Relaxed point defects in GeZn6Li5Ba5TlK6F36 (Cm)

Each is one defect in a periodic cell, named by the atoms that it adds and removes. Nearby atoms may have rearranged, and its site needn't be the most stable one. Unless it was free, the lattice is the bulk crystal's, which may come from another functional.

One Zn vacancy (Ba10F72Ge2K12Li10Tl2Zn11), relaxed in r2SCAN:
119
Lattice="-9.9895 0 -0.0017 4.9947 -8.6905 0.0008 3.2581 0 18.6963" pbc="T T T"
Zn -0.017 -5.782 0.004
Zn -5.012 -2.908 0.003
Ge 4.932 -8.689 0.052
F -1.7 -5.866 1.136
F -4.239 -4.39 1.15
F -6.696 -2.824 1.136
F 0.817 -7.2 1.163
Ba 3.239 -5.668 1.239
F 0.756 -4.3 1.151
Ba -1.754 -3.021 1.238
F -4.178 -1.49 1.162
F 3.408 -8.688 1.318
F -4.218 -7.34 1.257
F 0.775 -1.351 1.258
Ba -6.59 0 1.326
Li -3.39 -5.826 2.402
Li 1.605 -2.862 2.402
Li 1.674 -8.688 2.456
F 2.45 -7.153 3.445
F -2.544 -1.535 3.444
F -2.487 -7.252 3.52
F -5.052 -5.746 3.493
F -2.548 -4.4 3.508
F 2.448 -4.289 3.51
F -0.057 -2.944 3.495
F -7.482 -1.437 3.519
F -5.007 0.001 3.498
K -0.026 -5.802 3.58
K -5.021 -2.887 3.579
K -0.09 0.001 3.734
Zn 3.226 -5.756 4.68
Zn -1.768 -2.934 4.679
Zn -6.583 0.001 4.716
K -3.176 0 5.71
F -3.256 -8.69 5.789
F 4.12 -7.078 5.806
Ba -3.449 -5.884 5.832
F -0.915 -4.381 5.839
F -5.909 -4.309 5.839
Ba 1.546 -2.805 5.833
F -0.875 -1.612 5.806
F -0.886 -7.194 5.885
F 1.588 -5.651 5.865
F -3.406 -3.037 5.863
F -5.881 -1.496 5.884
Li -0.072 -5.714 6.879
Li -5.067 -2.975 6.878
K 3.356 -5.774 8.038
K -1.638 -2.917 8.037
Tl -6.887 0.001 8.025
F -4.179 -7.123 8.296
F -1.662 -5.724 8.266
F 0.8 -4.422 8.251
F -4.194 -4.266 8.252
F -6.656 -2.965 8.265
F 0.817 -1.566 8.298
F 0.936 -7.384 8.383
F -4.06 -1.303 8.377
F -1.858 0 8.402
Zn -3.35 -5.72 9.384
Zn 1.644 -2.97 9.384
Ge -3.343 0 9.378
F 2.383 -7.418 10.456
F -2.614 -1.279 10.451
F -4.798 -0.001 10.453
Ba 0.177 0 10.465
F -2.51 -7.164 10.608
F 4.942 -5.776 10.557
Ba -0.132 -5.656 10.559
F 2.428 -4.424 10.552
F -2.567 -4.268 10.553
Ba -5.126 -3.035 10.558
F -0.053 -2.915 10.556
F 2.485 -1.527 10.609
Li 3.325 -5.768 11.774
Li -1.67 -2.922 11.773
Li -6.74 0 11.868
F 4.107 -7.272 12.78
F -0.804 -7.233 12.785
F 1.613 -5.844 12.834
F -0.886 -4.359 12.841
F 4.108 -4.33 12.841
F -3.381 -2.845 12.833
F -5.798 -1.456 12.785
F -0.889 -1.415 12.775
F 1.602 0 12.811
K -3.37 -5.823 12.927
K 1.625 -2.868 12.928
K -3.395 0 12.921
Zn -0.062 -5.84 14.017
Zn -5.057 -2.849 14.016
Zn -0.029 0 13.976
F 5.666 -7.199 15.131
F 0.787 -4.376 15.104
F -4.208 -4.315 15.102
F 0.669 -1.493 15.129
F -1.773 -0.001 15.064
F 0.833 -7.233 15.212
F -1.693 -5.736 15.169
Ba 3.324 -5.704 15.183
Ba -1.672 -2.986 15.182
F 3.302 -2.954 15.17
F -4.162 -1.458 15.212
K -6.847 0 15.199
Zn -3.32 0 16.335
Li -3.43 -5.677 16.399
Li 1.564 -3.014 16.399
F 2.586 -7.263 17.437
F 2.301 -4.552 17.447
F -2.696 -4.137 17.446
F -2.41 -1.426 17.438
K -0.155 -5.806 17.542
F 4.84 -5.617 17.485
F -0.157 -3.074 17.483
K -5.152 -2.882 17.542
Tl 0.092 -0.002 17.514
F 0.319 -8.689 17.709
F -2.706 -6.773 17.717
F 2.284 -1.916 17.717
